Relaxed crystal structures

BiSc6O12 (R-3), relaxed in r2SCAN:
{"group": "R-3", "cell": {"a": 9.409, "c": 8.756}, "sites": [["Bi", "3a", 0, 0, 0], ["Sc", "18f", 0.0328, 0.2478, 0.642], ["O", "18f", 0.0246, 0.202, 0.8799], ["O", "18f", 0.0253, 0.2124, 0.3925]]}

Bi6OsO12 (R-3), relaxed in r2SCAN:
{"group": "R-3", "cell": {"a": 10.372, "c": 9.328}, "sites": [["Bi", "18f", 0.0478, 0.2405, 0.6589], ["Os", "3a", 0, 0, 0], ["O", "18f", 0.0397, 0.2018, 0.3876], ["O", "18f", 0.0444, 0.1727, 0.8857]]}
